Relaxed point defects in Mg9Te5As4Zn2 (I-4m2)

Each is one defect in a periodic cell, named by the atoms that it adds and removes. Nearby atoms may have rearranged, and its site needn't be the most stable one. Unless it was free, the lattice is the bulk crystal's, which may come from another functional.

One Te vacancy (As20Mg45Te24Zn10), relaxed in r2SCAN+rVV10:
99
Lattice="-4.3516 -8.7033 0 0 -21.7582 0 -2.1758 2.1758 29.2017" pbc="T T T"
Mg -4.326 -21.864 0.037
Mg -4.351 -17.406 0.035
Mg -0.025 -4.245 0.037
Mg -4.335 -30.055 0.291
Mg -4.367 -26.515 0.291
Te -4.418 -24.106 1.712
Te -4.13 -19.632 1.702
Te -4.284 -10.706 1.712
Te -0.221 -6.478 1.702
Mg -1.737 -19.59 3.161
Mg -2.614 -6.52 3.161
Mg -2.175 -23.934 3.333
Mg -2.322 -15.238 3.327
Mg -2.029 -10.871 3.327
As -2.152 -21.722 4.867
As -2.136 -17.445 4.86
As -2.176 -13.055 4.888
As -2.216 -8.664 4.86
As -2.199 -4.387 4.867
Zn -2.176 -23.934 6.348
Mg -4.343 -21.728 6.328
Zn -2.193 -19.574 6.325
Mg -4.352 -17.407 6.283
Mg -4.36 -13.085 6.328
Zn -2.159 -6.535 6.325
Mg -4.34 -26.1 6.386
Zn -2.123 -15.238 6.359
Zn -2.229 -10.872 6.359
Mg -4.363 -8.713 6.386
As -4.352 -28.286 7.827
As -4.329 -23.895 7.824
As -4.383 -19.556 7.795
As -4.32 -15.257 7.795
As -4.375 -10.918 7.824
Mg -2.191 -19.572 9.42
Mg -2.173 -15.221 9.438
Mg -2.179 -10.889 9.438
Mg -2.161 -6.538 9.42
Mg -2.176 -23.934 9.459
Te -2.181 -21.744 11.143
Te -2.175 -17.403 11.14
Te -2.177 -8.707 11.14
Te -2.171 -4.366 11.143
Te -2.176 -13.055 11.155
Mg -4.351 -26.115 12.86
Mg -4.35 -21.758 12.87
Mg -4.352 -17.407 12.859
Mg -4.354 -13.055 12.871
Mg -4.353 -8.699 12.86
Te -4.351 -23.939 14.583
Te -4.352 -19.579 14.586
Te -4.352 -15.234 14.586
Te -4.354 -10.875 14.585
Te -4.352 -6.528 14.587
Mg -2.177 -19.583 16.308
Mg -2.174 -15.231 16.306
Mg -2.177 -10.878 16.306
Mg -2.176 -6.528 16.307
Mg -2.178 -2.176 16.307
Te -2.178 -21.759 18.027
Te -2.175 -17.406 18.026
Te -2.175 -13.055 18.025
Te -2.175 -8.703 18.027
Te -2.177 -4.353 18.026
Mg -4.353 -21.758 19.738
Mg -4.35 -17.404 19.735
Mg -4.352 -13.052 19.732
Mg -4.352 -8.706 19.733
Mg -4.353 -4.354 19.735
As -4.346 -23.939 21.356
As -4.357 -19.578 21.356
As -4.346 -15.224 21.354
As -4.352 -10.879 21.355
As -4.357 -6.534 21.354
Zn -4.351 -21.758 22.83
Mg -2.182 -19.583 22.826
Zn -4.346 -17.397 22.825
Mg -2.169 -15.23 22.826
Zn -4.345 -13.05 22.827
Mg -2.177 -10.872 22.828
Zn -4.357 -8.708 22.827
Mg -2.176 -6.527 22.815
Zn -4.357 -4.361 22.825
Mg -2.174 -2.183 22.828
As -2.176 -17.407 24.294
As -2.162 -13.048 24.297
As -2.188 -8.694 24.298
As -2.163 -4.36 24.298
As -2.189 -0.006 24.297
Mg -4.351 -21.758 25.942
Mg -4.372 -17.428 25.906
Mg -4.326 -13.099 25.917
Mg -4.377 -8.659 25.917
Mg -4.331 -4.33 25.906
Te -4.449 -23.946 27.647
Te -4.254 -19.57 27.647
Te -4.282 -15.279 27.638
Te -4.351 -10.879 27.567
Te -4.42 -6.479 27.638
